Relaxed crystal structures

Gd3GaO (Pnma), relaxed in r2SCAN:
{"group": "Pnma", "cell": {"a": 6.972, "b": 9.65, "c": 6.505}, "sites": [["O", "4b", 0, 0, 0.5], ["Ga", "4c", 0.084, 0.25, 0.9585], ["Gd", "4c", 0.4885, 0.25, 0.0918], ["Gd", "8d", 0.3082, 0.0412, 0.6833]]}
